Relaxed point defects in KLiSi2Ge4P6 (Pm)

Each is one defect in a periodic cell, named by the atoms that it adds and removes. Nearby atoms may have rearranged, and its site needn't be the most stable one. Unless it was free, the lattice is the bulk crystal's, which may come from another functional.

K in place of one Ge atom (Ge15K5Li4P24Si8, charge +2, atomic moments summing to 0.5 μB), loosely relaxed in r2SCAN:
56
Lattice="8.5643 -7.2067 -0.0017 -8.5643 -7.2067 0.0017 7.1597 0 -10.47" pbc="T T T"
Si 5.556 -10.804 -9.608
Si 5.529 -7.18 -9.64
Si 14.122 -7.212 -9.608
Si 5.531 -3.631 -9.639
K 1.929 -5.403 -9.394
K 1.904 -8.979 -9.322
K 10.468 -9.038 -9.326
P 7.679 -7.183 -8.963
P 7.68 -3.627 -8.961
P 7.702 -10.817 -8.947
P -0.86 -7.198 -8.94
K 10.455 -5.405 -8.884
P 4.152 -7.207 -7.87
P 4.157 -3.603 -7.866
P 4.192 -10.815 -7.831
P 12.758 -7.201 -7.832
Ge -1.252 -9.026 -7.49
Ge 7.31 -8.991 -7.495
Ge -1.202 -5.402 -7.426
Ge 7.276 -5.406 -7.437
Ge 4.997 -9.005 -6.573
Ge 5 -1.802 -6.571
Ge 5.024 -12.611 -6.513
Ge 4.932 -5.408 -6.544
P 0.684 -9.029 -6.166
P 9.245 -8.987 -6.171
P 0.772 -5.403 -6.113
P 9.207 -5.405 -6.078
Si 0.405 -10.792 -4.768
Si 0.406 -7.232 -4.801
Si 8.968 -7.225 -4.772
Si 0.404 -3.574 -4.801
Li 4.65 -7.335 -4.558
Li 4.649 -3.475 -4.56
Li 4.646 -10.803 -4.377
Li -3.917 -7.215 -4.376
P 2.279 -7.725 -3.677
P 2.276 -3.071 -3.678
P -1.5 -10.798 -3.545
P -1.424 -7.151 -3.499
P 7.064 -7.22 -3.547
P -1.424 -3.657 -3.497
P 2.224 -10.877 -3.431
P 10.788 -7.151 -3.435
Ge -0.799 -8.994 -2.206
Ge 7.764 -9.021 -2.205
Ge 7.787 -5.407 -2.22
Ge -0.462 -5.405 -2.118
Ge 1.683 -9.061 -1.868
Ge 1.679 -1.749 -1.857
Ge 1.716 -12.616 -1.831
K 3.189 -5.399 -1.711
P -2.201 -5.405 -0.459
P -2.254 -9.012 -0.373
P 6.311 -9.005 -0.371
P 6.32 -5.406 -0.366

K in place of one Ge atom (Ge15K5Li4P24Si8, charge -2, atomic moments summing to 0.5 μB), relaxed in r2SCAN:
56
Lattice="8.5643 -7.2067 -0.0017 -8.5643 -7.2067 0.0017 7.1597 0 -10.47" pbc="T T T"
Si 5.372 -10.899 -9.579
Si 5.534 -7.258 -9.614
Si 13.936 -7.158 -9.582
Si 5.535 -3.595 -9.61
K 1.837 -9.037 -9.366
K 10.4 -9.022 -9.368
K 1.86 -5.426 -9.348
K 10.392 -5.426 -9.248
P 7.55 -10.855 -8.899
P -1.015 -7.202 -8.901
P 7.648 -7.238 -8.877
P 7.65 -3.614 -8.876
P 4.131 -7.237 -7.859
P 4.13 -3.616 -7.855
P 4.07 -10.781 -7.759
P 12.635 -7.277 -7.762
Ge -1.3 -9.012 -7.391
Ge 7.263 -9.044 -7.39
Ge -1.339 -5.427 -7.386
Ge 7.257 -5.426 -7.392
Ge 4.866 -12.633 -6.513
Ge 4.918 -8.988 -6.456
Ge 4.899 -5.428 -6.515
Ge 4.921 -1.862 -6.457
P 0.697 -9.019 -6.141
P 9.261 -9.038 -6.14
P 0.653 -5.424 -6.129
P 9.213 -5.426 -6.114
Si 0.347 -10.829 -4.757
Si 0.456 -7.231 -4.763
Si 8.91 -7.229 -4.756
Si 0.455 -3.619 -4.761
Li 4.672 -10.956 -4.369
Li -3.893 -7.097 -4.364
Li 4.65 -7.292 -4.304
Li 4.648 -3.551 -4.304
P -1.482 -10.857 -3.553
P 2.263 -10.716 -3.581
P 10.827 -7.343 -3.58
P 7.083 -7.201 -3.55
P -1.443 -7.213 -3.522
P -1.443 -3.637 -3.519
P 2.217 -7.218 -3.383
P 2.217 -3.635 -3.384
Ge 3.233 -12.633 -2.535
Ge -0.765 -9.099 -2.268
Ge 7.802 -8.96 -2.266
Ge -0.703 -5.426 -2.19
Ge 1.774 -9.064 -1.928
Ge 1.8 -5.426 -1.867
Ge 1.778 -1.79 -1.926
K 0.283 -12.629 -1.532
P -2.248 -9.042 -0.391
P 6.318 -9.018 -0.39
P -2.203 -5.425 -0.36
P 6.073 -5.425 -0.289

K in place of one Si atom (Ge16K5Li4P24Si7, charge +1), relaxed in r2SCAN:
56
Lattice="8.5643 -7.2067 -0.0017 -8.5643 -7.2067 0.0017 7.1597 0 -10.47" pbc="T T T"
Si 5.518 -10.791 -9.647
Si 5.505 -7.208 -9.627
Si 14.146 -7.207 -9.589
Si 5.519 -3.626 -9.643
K 1.905 -9.006 -9.453
K 1.906 -5.41 -9.455
K 10.459 -9.012 -9.35
K 10.458 -5.409 -9.356
P 7.656 -10.777 -9.006
P 7.657 -3.639 -9.004
P -0.845 -7.209 -8.885
P 7.653 -7.208 -8.927
P 4.159 -10.795 -7.863
P 4.157 -3.622 -7.861
P 4.137 -7.207 -7.836
P 12.754 -7.208 -7.832
Ge -1.25 -9.054 -7.434
Ge 7.321 -9.018 -7.441
Ge -1.251 -5.364 -7.435
Ge 7.323 -5.398 -7.438
Ge 4.978 -12.589 -6.529
P 0.775 -9.661 -6.539
Ge 4.964 -8.996 -6.526
Ge 4.965 -5.42 -6.525
P 0.773 -4.75 -6.545
Ge 4.978 -1.828 -6.53
P 9.292 -8.984 -6.119
P 9.296 -5.428 -6.119
K 1.514 -7.208 -5.133
Si 9.015 -7.206 -4.759
Si 0.423 -10.857 -4.741
Si 0.421 -3.556 -4.745
Li 4.541 -10.801 -4.426
Li 4.546 -3.61 -4.427
Li -4.023 -7.209 -4.344
Li 4.759 -7.206 -4.093
P -1.553 -7.209 -3.747
P -1.507 -10.839 -3.561
P -1.507 -3.575 -3.562
P 7.14 -7.206 -3.504
P 10.773 -7.211 -3.404
P 2.203 -10.764 -3.319
P 2.204 -3.652 -3.325
P 2.763 -7.208 -2.373
Ge -0.983 -8.91 -2.335
Ge -0.988 -5.505 -2.337
Ge 7.831 -9.019 -2.173
Ge 7.832 -5.395 -2.172
Ge 1.769 -12.644 -1.874
Ge 1.472 -9.033 -1.882
Ge 1.47 -5.389 -1.905
Ge 1.768 -1.776 -1.871
P -2.308 -8.988 -0.399
P 6.329 -8.998 -0.371
P -2.307 -5.427 -0.398
P 6.327 -5.419 -0.373

K in place of one Si atom (Ge16K5Li4P24Si7, charge +3), loosely relaxed in r2SCAN:
56
Lattice="8.5643 -7.2067 -0.0017 -8.5643 -7.2067 0.0017 7.1597 0 -10.47" pbc="T T T"
Si 5.432 -10.783 -9.714
Si 5.452 -7.201 -9.638
Si 14.151 -7.171 -9.566
Si 5.505 -3.6 -9.608
K 1.862 -5.388 -9.466
K 1.859 -9.009 -9.361
K 10.456 -8.975 -9.419
K 10.44 -5.423 -9.347
P 7.574 -10.714 -9.135
P 7.602 -7.19 -8.96
P 7.642 -3.632 -8.987
P -0.829 -7.162 -8.856
P 4.105 -10.791 -7.898
P 4.096 -7.194 -7.848
P 12.754 -7.188 -7.819
P 4.133 -3.602 -7.84
Ge 7.295 -12.432 -7.511
Ge 7.215 -9.012 -7.518
Ge -1.225 -9.038 -7.428
Ge 7.286 -5.409 -7.448
Ge 4.969 -12.545 -6.561
Ge 4.889 -9.001 -6.553
P 0.753 -4.404 -6.557
Ge 4.949 -5.421 -6.526
Ge 5.002 -1.811 -6.538
P 0.771 -9.423 -6.353
P 9.235 -9.205 -6.253
P 9.273 -5.52 -6.161
K 1.878 -6.855 -5.28
Si 0.379 -10.904 -4.823
Si 9.011 -7.271 -4.777
Si 0.351 -3.574 -4.575
Li 4.534 -10.818 -4.494
Li 4.548 -3.636 -4.465
Li -3.983 -7.206 -4.396
Li 4.777 -7.401 -4.023
P -1.434 -7.185 -3.825
P -1.534 -10.906 -3.604
P 7.143 -7.279 -3.517
P 10.785 -7.317 -3.454
P -1.579 -3.565 -3.471
P 2.194 -10.833 -3.427
P 2.197 -3.759 -3.291
Ge -1.101 -8.955 -2.386
Ge 1.361 -9.025 -2.254
Ge -1.151 -5.526 -2.287
Ge 7.807 -5.443 -2.199
Ge 7.825 -9.02 -2.101
P 2.825 -7.287 -2.115
Ge 1.327 -5.526 -2.031
Ge 1.75 -12.729 -1.9
Ge 1.765 -1.794 -1.808
P -2.393 -8.961 -0.447
P 6.286 -5.443 -0.411
P 6.327 -8.971 -0.324
P -2.387 -5.399 -0.345

K in place of one Si atom (Ge16K5Li4P24Si7, charge -1, atomic moments summing to 1.1 μB), relaxed in r2SCAN:
56
Lattice="8.5643 -7.2067 -0.0017 -8.5643 -7.2067 0.0017 7.1597 0 -10.47" pbc="T T T"
Si 5.505 -10.774 -9.661
Si 5.478 -7.208 -9.659
Si 5.504 -3.64 -9.661
Si 14.126 -7.207 -9.635
K 1.863 -9.025 -9.468
K 1.86 -5.378 -9.468
K 10.434 -8.99 -9.339
K 10.434 -5.417 -9.339
P 7.622 -10.786 -8.987
P 7.623 -3.629 -8.989
P -0.884 -7.206 -8.912
P 7.62 -7.209 -8.943
P 4.13 -10.799 -7.887
P 4.103 -7.207 -7.871
P 12.732 -7.207 -7.872
P 4.132 -3.614 -7.886
Ge -1.261 -9.045 -7.451
Ge 7.279 -9.016 -7.446
Ge -1.262 -5.37 -7.449
Ge 7.281 -5.4 -7.447
Ge 4.957 -12.597 -6.558
Ge 4.959 -1.817 -6.557
P 0.778 -9.412 -6.495
Ge 4.914 -8.991 -6.538
Ge 4.917 -5.423 -6.539
P 0.777 -5.003 -6.493
P 9.249 -8.974 -6.141
P 9.251 -5.444 -6.142
Si 0.437 -10.819 -4.849
Si 8.989 -7.209 -4.805
Si 0.435 -3.598 -4.846
K 1.552 -7.209 -4.736
Li 4.566 -10.829 -4.415
Li -4.007 -7.207 -4.368
Li 4.559 -3.593 -4.417
Li 4.724 -7.219 -3.849
P -1.589 -7.206 -3.707
P -1.467 -10.814 -3.597
P -1.471 -3.603 -3.596
P 7.152 -7.208 -3.508
P 10.773 -7.211 -3.479
P 2.19 -10.737 -3.415
P 2.188 -3.685 -3.413
Ge -0.874 -8.903 -2.344
Ge -0.877 -5.512 -2.341
Ge 7.867 -9.046 -2.21
Ge 7.87 -5.371 -2.212
P 2.865 -7.209 -2.062
Ge 1.825 -12.613 -1.958
Ge 1.82 -1.807 -1.956
Ge 1.559 -9.138 -1.72
Ge 1.558 -5.285 -1.721
P -2.304 -8.995 -0.443
P 6.339 -9.015 -0.412
P -2.307 -5.421 -0.442
P 6.341 -5.4 -0.413

K in place of one Si atom (Ge16K5Li4P24Si7, charge -3), relaxed in r2SCAN:
56
Lattice="8.5643 -7.2067 -0.0017 -8.5643 -7.2067 0.0017 7.1597 0 -10.47" pbc="T T T"
Si 5.511 -10.775 -9.665
Si 5.447 -7.209 -9.704
Si 14.144 -7.207 -9.659
Si 5.511 -3.64 -9.666
K 1.826 -9.089 -9.471
K 1.827 -5.325 -9.472
K 10.418 -8.955 -9.323
K 10.419 -5.459 -9.324
P 7.61 -10.789 -8.964
P 7.577 -7.207 -8.977
P 7.611 -3.627 -8.967
P -0.878 -7.208 -8.921
P 4.125 -10.83 -7.904
P 4.058 -7.208 -7.927
P 12.764 -7.207 -7.879
P 4.125 -3.586 -7.906
Ge 7.232 -9.003 -7.465
Ge 7.232 -5.412 -7.465
Ge -1.212 -9.045 -7.439
Ge -1.21 -5.371 -7.437
Ge 4.997 -12.604 -6.564
Ge 4.862 -8.987 -6.569
Ge 4.862 -5.428 -6.57
Ge 4.996 -1.812 -6.566
P 0.811 -9.269 -6.428
P 0.814 -5.148 -6.428
P 9.193 -8.951 -6.173
P 9.194 -5.466 -6.174
Si 0.456 -10.802 -4.937
Si 0.457 -3.615 -4.936
Si 8.945 -7.208 -4.833
Li 4.573 -10.868 -4.431
Li -4.033 -7.209 -4.421
K 1.454 -7.206 -4.432
Li 4.572 -3.552 -4.432
P -1.442 -10.802 -3.633
P -1.69 -7.209 -3.611
Li 4.656 -7.212 -3.638
P -1.442 -3.614 -3.634
P 2.184 -10.752 -3.498
P 7.132 -7.208 -3.507
P 10.751 -7.208 -3.539
P 2.185 -3.668 -3.498
Ge -0.803 -8.914 -2.345
Ge -0.801 -5.503 -2.347
Ge 7.884 -9.06 -2.241
Ge 7.886 -5.356 -2.242
Ge 1.851 -12.596 -2.018
Ge 1.848 -1.822 -2.022
P 2.941 -7.206 -1.781
Ge 1.65 -9.231 -1.644
Ge 1.649 -5.182 -1.639
P -2.306 -9.021 -0.472
P -2.303 -5.396 -0.472
P 6.357 -9.021 -0.43
P 6.359 -5.393 -0.431

K in place of one Si atom (Ge16K5Li4P24Si7, charge +2, atomic moments summing to 0.5 μB), loosely relaxed in r2SCAN:
56
Lattice="8.5643 -7.2067 -0.0017 -8.5643 -7.2067 0.0017 7.1597 0 -10.47" pbc="T T T"
Si 5.44 -10.784 -9.706
Si 5.447 -7.199 -9.648
Si 14.15 -7.179 -9.568
Si 5.506 -3.616 -9.626
K 10.447 -8.968 -9.468
K 1.87 -5.39 -9.483
K 1.857 -9.01 -9.387
K 10.435 -5.412 -9.336
P 7.577 -10.728 -9.11
P 7.599 -7.195 -8.964
P 7.638 -3.622 -8.978
P -0.837 -7.165 -8.842
P 4.108 -10.79 -7.895
P 4.091 -7.194 -7.853
P 4.131 -3.603 -7.859
P 12.749 -7.193 -7.823
Ge 7.286 -12.445 -7.484
Ge 7.227 -9.013 -7.51
Ge 7.277 -5.407 -7.453
Ge -1.25 -9.039 -7.416
Ge 4.893 -8.997 -6.553
P 0.746 -4.424 -6.565
Ge 4.953 -12.551 -6.55
Ge 4.935 -5.418 -6.53
Ge 4.974 -1.818 -6.527
P 0.768 -9.473 -6.403
P 9.243 -9.174 -6.243
P 9.262 -5.521 -6.163
K 1.744 -6.881 -5.223
Si 0.38 -10.908 -4.825
Si 9.009 -7.277 -4.781
Si 0.382 -3.57 -4.584
Li 4.544 -10.832 -4.463
Li -4 -7.216 -4.38
Li 4.525 -3.635 -4.439
Li 4.766 -7.409 -4.051
P -1.502 -7.192 -3.807
P -1.538 -10.901 -3.611
P 7.14 -7.284 -3.518
P -1.549 -3.587 -3.48
P 2.181 -10.835 -3.427
P 10.778 -7.287 -3.445
P 2.198 -3.704 -3.274
Ge -1.089 -8.947 -2.398
Ge -1.019 -5.541 -2.3
Ge 1.372 -9.006 -2.25
P 2.807 -7.298 -2.229
Ge 7.801 -5.441 -2.209
Ge -0.721 -1.828 -2.112
Ge 1.743 -12.701 -1.918
Ge 1.432 -5.431 -1.823
Ge 1.786 -1.789 -1.825
P -2.378 -8.972 -0.449
P -2.357 -5.407 -0.39
P 6.291 -5.443 -0.407
P 6.338 -8.978 -0.335

K in place of one Si atom (Ge16K5Li4P24Si7, charge -2, atomic moments summing to 0.5 μB), relaxed in r2SCAN:
56
Lattice="8.5643 -7.2067 -0.0017 -8.5643 -7.2067 0.0017 7.1597 0 -10.47" pbc="T T T"
Si 5.503 -10.771 -9.664
Si 5.461 -7.186 -9.673
Si 14.136 -7.209 -9.651
Si 5.505 -3.636 -9.659
K 1.834 -9.062 -9.455
K 1.858 -5.362 -9.439
K 10.428 -8.964 -9.347
K 10.42 -5.418 -9.277
P 7.616 -10.755 -9.019
P 7.605 -3.614 -8.966
P -0.881 -7.207 -8.929
P 7.596 -7.188 -8.947
P 4.141 -10.805 -7.888
P 4.092 -7.204 -7.883
P 12.76 -7.198 -7.873
P 4.126 -3.584 -7.891
Ge 7.256 -9 -7.463
Ge -1.208 -5.349 -7.481
Ge -1.225 -9.04 -7.436
Ge 7.242 -5.385 -7.444
Ge 5.011 -12.588 -6.571
Ge 4.985 -1.804 -6.555
Ge 4.895 -8.987 -6.539
Ge 4.873 -5.41 -6.539
P 0.792 -5.113 -6.458
P 0.808 -9.318 -6.449
P 9.211 -8.963 -6.158
P 9.203 -5.46 -6.134
Si 0.441 -10.8 -4.908
Si 0.455 -3.626 -4.919
Si 8.954 -7.221 -4.817
K 1.562 -7.177 -4.607
Li 4.595 -10.852 -4.417
Li -4.022 -7.215 -4.396
Li 4.553 -3.575 -4.43
Li 4.69 -7.295 -3.75
P -1.631 -7.197 -3.666
P -1.458 -10.822 -3.616
P -1.441 -3.621 -3.619
P 2.19 -10.775 -3.45
P 7.135 -7.227 -3.506
P 10.752 -7.225 -3.504
P 2.184 -3.709 -3.46
Ge -0.921 -8.912 -2.353
Ge -0.81 -5.509 -2.339
Ge 7.868 -5.383 -2.229
Ge -0.678 -1.86 -2.227
Ge 1.823 -12.639 -1.963
Ge 1.849 -1.847 -1.991
Ge 1.544 -9.106 -1.866
P 2.904 -7.259 -1.901
Ge 1.609 -5.198 -1.595
P -2.302 -5.399 -0.462
P -2.314 -8.997 -0.437
P 6.354 -9.022 -0.427
P 6.345 -5.395 -0.423

K in place of one P atom (Ge16K5Li4P23Si8, charge +2), relaxed in r2SCAN:
56
Lattice="8.5643 -7.2067 -0.0017 -8.5643 -7.2067 0.0017 7.1597 0 -10.47" pbc="T T T"
Si 5.608 -7.229 -9.668
Si 5.618 -10.828 -9.632
Si 14.204 -7.227 -9.605
Si 5.62 -3.623 -9.639
K 10.502 -9.02 -9.39
K 10.502 -5.432 -9.382
K 1.933 -9.039 -9.316
K 1.934 -5.414 -9.314
P 7.745 -10.825 -8.904
P -0.804 -7.228 -8.888
P 7.723 -7.227 -8.927
P 7.746 -3.631 -8.906
P 4.207 -10.849 -7.888
P 4.248 -7.226 -7.883
P 12.775 -7.228 -7.871
P 4.207 -3.603 -7.895
Ge -1.223 -9.036 -7.429
Ge 7.349 -9.015 -7.43
Ge -1.22 -5.42 -7.426
Ge 7.346 -5.44 -7.43
Ge 5.001 -12.626 -6.556
Ge 5.004 -5.395 -6.551
Ge 4.998 -1.831 -6.557
Ge 5.009 -9.055 -6.549
P 0.687 -9.01 -6.07
P 9.274 -8.989 -6.076
P 0.692 -5.453 -6.072
P 9.268 -5.47 -6.07
Li 2.788 -7.257 -5.886
Si 0.521 -3.609 -4.755
Si 0.518 -10.85 -4.749
Si 0.301 -7.23 -4.713
Si 9.168 -7.233 -4.65
Li -3.892 -7.229 -4.521
Li 4.662 -10.911 -4.415
Li 4.666 -3.54 -4.409
P -1.364 -10.978 -3.499
P -1.548 -7.227 -3.472
P -1.362 -3.479 -3.507
P 2.312 -10.808 -3.432
P -6.123 -7.228 -3.406
P 2.105 -7.232 -3.428
P 2.311 -3.653 -3.431
K 5.256 -7.203 -3.298
Ge -0.423 -12.724 -2.16
Ge -0.701 -9.069 -2.183
Ge -0.697 -5.383 -2.188
Ge -0.428 -1.719 -2.179
Ge 2.083 -12.627 -1.911
Ge 1.811 -9.038 -1.906
Ge 1.815 -5.425 -1.903
Ge 2.075 -1.831 -1.914
P 6.492 -8.989 -0.452
P -2.212 -9.049 -0.392
P 6.491 -5.46 -0.445
P -2.205 -5.408 -0.393

K in place of one P atom (Ge16K5Li4P23Si8, charge +4), relaxed in r2SCAN:
56
Lattice="8.5643 -7.2067 -0.0017 -8.5643 -7.2067 0.0017 7.1597 0 -10.47" pbc="T T T"
Si 5.552 -7.162 -9.594
Si 5.55 -3.644 -9.593
Si 5.652 -10.427 -9.269
K 1.923 -9.007 -9.329
K 10.487 -9.009 -9.328
Si 14.218 -7.587 -9.274
K 1.96 -5.404 -9.33
K 10.321 -5.402 -9.17
P 7.787 -10.858 -8.922
P -0.776 -7.159 -8.922
P 7.701 -7.197 -8.945
P 7.699 -3.61 -8.942
P 4.121 -10.925 -7.795
P 4.164 -7.205 -7.833
P 12.687 -7.089 -7.801
P 4.162 -3.604 -7.832
Ge -1.149 -9.012 -7.466
Ge 7.415 -9.001 -7.469
Ge -1.177 -5.406 -7.37
Ge 7.322 -5.405 -7.422
Ge 5.036 -9.048 -6.643
Ge 5.034 -1.76 -6.645
Ge 5.003 -5.404 -6.507
Ge 5.078 -12.612 -6.432
P 0.75 -8.988 -6.095
P 9.313 -9.031 -6.097
P 0.768 -5.405 -6.069
P 9.283 -5.404 -6.121
Si 0.456 -10.802 -4.788
Si 9.021 -7.214 -4.793
Si 0.478 -7.2 -4.717
Si 0.481 -3.61 -4.715
Li 4.44 -7.293 -4.62
Li 4.446 -3.515 -4.613
Li 4.643 -10.82 -4.328
Li -3.921 -7.197 -4.326
P -1.457 -10.788 -3.54
P -1.437 -7.231 -3.5
P 7.108 -7.227 -3.546
P -1.436 -3.577 -3.5
P 2.228 -10.767 -3.413
P 10.792 -7.25 -3.416
P 2.237 -7.203 -3.332
P 2.241 -3.607 -3.331
Ge -0.391 -12.611 -2.489
Ge -0.663 -9.017 -2.15
Ge 7.901 -8.997 -2.153
Ge -0.75 -5.404 -2.187
Ge 2.023 -12.612 -1.928
Ge 1.838 -9.018 -1.835
Ge 1.713 -5.404 -1.83
K 4.909 -5.426 -1.796
Ge 1.837 -1.792 -1.837
P 6.333 -9.007 -0.351
P -2.247 -5.403 -0.386
P -2.23 -9.007 -0.348

K in place of one P atom (Ge16K5Li4P23Si8, charge -2), relaxed in r2SCAN:
56
Lattice="8.5643 -7.2067 -0.0017 -8.5643 -7.2067 0.0017 7.1597 0 -10.47" pbc="T T T"
Si 14.179 -7.213 -9.668
Si 5.635 -10.883 -9.627
Si 5.689 -7.228 -9.635
K 1.937 -5.443 -9.519
Si 5.621 -3.622 -9.519
K 10.549 -5.405 -9.376
K 10.578 -9.066 -9.337
K 1.948 -9.047 -9.329
P 7.773 -10.828 -8.931
P -0.813 -7.234 -8.937
P 7.791 -7.22 -8.857
P 7.759 -3.642 -8.844
P 4.256 -10.807 -7.856
P 12.802 -7.228 -7.892
P 4.323 -7.224 -7.846
P 4.245 -3.683 -7.747
Ge -1.191 -5.425 -7.472
Ge 7.461 -9.051 -7.389
Ge -1.202 -9.01 -7.424
Ge 7.472 -5.431 -7.325
Ge 5.03 -12.637 -6.57
Ge 5.096 -9.038 -6.502
Ge 5.022 -1.799 -6.52
Ge 5.125 -5.487 -6.42
P 9.439 -9.002 -6.148
P 0.711 -8.94 -6.075
P 0.698 -5.426 -6.082
P 9.445 -5.396 -6.082
Li 2.793 -7.156 -5.892
Si 0.513 -10.805 -4.753
Si 0.552 -3.551 -4.783
Si 0.291 -7.182 -4.716
Si 8.932 -7.219 -4.662
Li 4.635 -11.035 -4.395
Li -3.988 -7.25 -4.428
Li 4.702 -3.571 -4.411
P -1.415 -10.746 -3.596
P 2.357 -3.643 -3.47
P -1.324 -3.434 -3.515
P 2.241 -10.843 -3.356
P 2.105 -7.219 -3.432
P 10.854 -7.234 -3.445
P -1.547 -7.115 -3.44
K 5.266 -7.694 -3.337
Ge 7.637 -5.735 -2.59
Ge -0.713 -8.997 -2.221
Ge 8.11 -8.739 -2.188
Ge -0.667 -5.28 -2.204
Ge 1.562 -12.691 -1.938
Ge 1.789 -9.019 -1.887
Ge 1.852 -5.382 -1.938
Ge 2.026 -1.872 -1.913
P 6.531 -9.082 -0.371
P -2.151 -9.034 -0.353
P 6.438 -5.417 -0.424
P -2.128 -5.399 -0.338

K in place of one P atom (Ge16K5Li4P23Si8, charge +1, atomic moments summing to 0.5 μB), relaxed in r2SCAN:
56
Lattice="8.5643 -7.2067 -0.0017 -8.5643 -7.2067 0.0017 7.1597 0 -10.47" pbc="T T T"
Si 5.631 -7.226 -9.676
Si 5.615 -10.836 -9.606
Si 14.167 -7.228 -9.555
Si 5.617 -3.613 -9.617
K 10.532 -9.037 -9.416
K 10.529 -5.411 -9.403
K 1.926 -9.028 -9.328
K 1.926 -5.426 -9.325
P 7.747 -10.837 -8.914
P -0.827 -7.228 -8.864
P 7.749 -7.226 -8.94
P 7.747 -3.618 -8.915
P 4.276 -7.228 -7.883
P 4.216 -3.625 -7.864
P 4.219 -10.824 -7.85
P 12.757 -7.227 -7.815
Ge -1.232 -9.044 -7.413
Ge 7.406 -9.025 -7.437
Ge -1.226 -5.412 -7.412
Ge 7.398 -5.429 -7.437
Ge 5.002 -12.613 -6.519
Ge 5.061 -9.029 -6.529
Ge 5.05 -5.419 -6.537
Ge 4.997 -1.844 -6.523
P 9.401 -9.042 -6.197
P 9.389 -5.426 -6.189
P 0.664 -9.017 -6.038
P 0.671 -5.447 -6.04
Li 2.783 -7.249 -5.877
Si 0.514 -10.904 -4.763
Si 9.163 -7.24 -4.822
Si 0.52 -3.561 -4.766
Si 0.28 -7.231 -4.693
Li -3.903 -7.225 -4.486
Li 4.667 -10.897 -4.389
Li 4.668 -3.552 -4.392
P -1.37 -11.091 -3.509
P -1.566 -7.229 -3.455
P -1.367 -3.368 -3.517
P 2.396 -0.022 -3.488
P 2.292 -10.831 -3.422
P 2.085 -7.232 -3.406
K 5.279 -7.206 -3.371
P 2.297 -3.631 -3.422
Ge -0.731 -9.132 -2.209
Ge -0.727 -5.324 -2.212
Ge 8.101 -8.735 -2.139
Ge 8.099 -5.705 -2.115
Ge 2.037 -12.675 -1.931
Ge 1.774 -9.06 -1.905
Ge 1.779 -5.401 -1.905
Ge 2.035 -1.784 -1.933
P -2.2 -9.057 -0.381
P 6.478 -8.991 -0.401
P 6.475 -5.458 -0.388
P -2.198 -5.396 -0.385

K in place of one P atom (Ge16K5Li4P23Si8, charge -1, atomic moments summing to 0.5 μB), relaxed in r2SCAN:
56
Lattice="8.5643 -7.2067 -0.0017 -8.5643 -7.2067 0.0017 7.1597 0 -10.47" pbc="T T T"
Si 5.668 -7.231 -9.654
Si 5.623 -10.867 -9.622
Si 14.168 -7.222 -9.614
Si 5.618 -3.628 -9.541
K 10.553 -9.066 -9.361
K 1.937 -5.431 -9.398
K 10.558 -5.405 -9.406
K 1.941 -9.029 -9.341
P 7.757 -10.834 -8.919
P -0.823 -7.228 -8.906
P 7.778 -7.231 -8.896
P 7.758 -3.631 -8.886
P 4.239 -10.809 -7.853
P 4.316 -7.226 -7.854
P 12.782 -7.23 -7.851
P 4.247 -3.674 -7.766
Ge -1.205 -9.026 -7.427
Ge 7.443 -9.043 -7.402
Ge -1.212 -5.418 -7.441
Ge 7.471 -5.428 -7.378
Ge 5.011 -12.623 -6.543
Ge 5.086 -9.032 -6.506
Ge 5.129 -5.474 -6.451
Ge 5.029 -1.817 -6.514
P 9.421 -8.997 -6.158
P 9.471 -5.391 -6.169
P 0.694 -8.96 -6.06
P 0.677 -5.421 -6.053
Li 2.79 -7.157 -5.878
Si 0.523 -10.851 -4.786
Si 0.521 -3.533 -4.769
Si 0.283 -7.196 -4.7
Si 8.952 -7.169 -4.743
Li -3.974 -7.248 -4.457
Li 4.648 -10.981 -4.394
Li 4.669 -3.566 -4.406
P -1.395 -10.941 -3.582
P -1.568 -7.184 -3.458
P 10.868 -7.238 -3.502
P -1.37 -3.419 -3.511
P 2.276 -10.824 -3.411
K 5.327 -7.424 -3.385
P 2.093 -7.215 -3.412
P 2.305 -3.625 -3.432
Ge 7.942 -5.775 -2.367
Ge -0.732 -9.092 -2.24
Ge -0.717 -5.309 -2.212
Ge 8.044 -8.764 -2.132
Ge 1.849 -12.681 -1.942
Ge 1.774 -9.044 -1.906
Ge 1.792 -5.386 -1.915
Ge 1.972 -1.812 -1.917
P 6.484 -9.059 -0.353
P -2.168 -9.05 -0.37
P 6.475 -5.441 -0.422
P -2.166 -5.402 -0.35

Li in place of one Ge atom (Ge15K4Li5P24Si8, charge +1), relaxed in r2SCAN:
56
Lattice="8.5643 -7.2067 -0.0017 -8.5643 -7.2067 0.0017 7.1597 0 -10.47" pbc="T T T"
Si 5.539 -10.817 -9.611
Si 5.51 -7.199 -9.62
Si 14.114 -7.213 -9.618
Si 5.532 -3.64 -9.628
K 1.888 -8.992 -9.357
K 10.461 -9.048 -9.344
K 1.887 -5.408 -9.302
K 10.467 -5.437 -9.175
P 7.675 -10.816 -8.921
P -0.879 -7.202 -8.929
P 7.661 -7.195 -8.947
P 7.68 -3.633 -8.94
P 4.163 -3.613 -7.853
P 4.16 -10.817 -7.84
P 4.143 -7.222 -7.843
P 12.74 -7.223 -7.842
Ge -1.241 -9.024 -7.457
Ge 7.297 -8.994 -7.452
Ge -1.251 -5.408 -7.419
Ge 7.302 -5.416 -7.422
Ge 4.997 -1.82 -6.551
Ge 4.973 -12.619 -6.519
Ge 4.969 -9.015 -6.53
Ge 4.952 -5.421 -6.541
P 0.7 -9.015 -6.133
P 9.253 -8.993 -6.146
P 0.715 -5.419 -6.124
P 9.268 -5.407 -6.107
Si 0.459 -10.804 -4.754
Si 0.415 -7.217 -4.762
Si 9.026 -7.213 -4.753
Si 0.445 -3.601 -4.798
Li 4.708 -3.603 -4.487
Li 4.624 -10.813 -4.373
Li -3.956 -7.25 -4.405
Li 4.614 -7.205 -4.434
P 2.352 -3.255 -3.698
P -1.45 -10.822 -3.536
P 2.254 -7.363 -3.515
P -1.488 -7.194 -3.528
P 7.112 -7.217 -3.539
P -1.421 -3.67 -3.515
P 2.258 -14.317 -3.376
P 2.243 -10.812 -3.382
Ge -0.767 -8.996 -2.207
Ge 7.798 -9.048 -2.22
Ge 7.821 -5.413 -2.184
Ge -0.638 -5.468 -2.096
Li 1.872 -5.169 -2.109
Ge 1.725 -8.954 -1.852
Ge 1.73 -1.834 -1.943
Ge 1.749 -12.573 -1.801
P -2.253 -9.019 -0.38
P 6.337 -9.022 -0.383
P -2.306 -5.418 -0.397
P 6.299 -5.413 -0.382
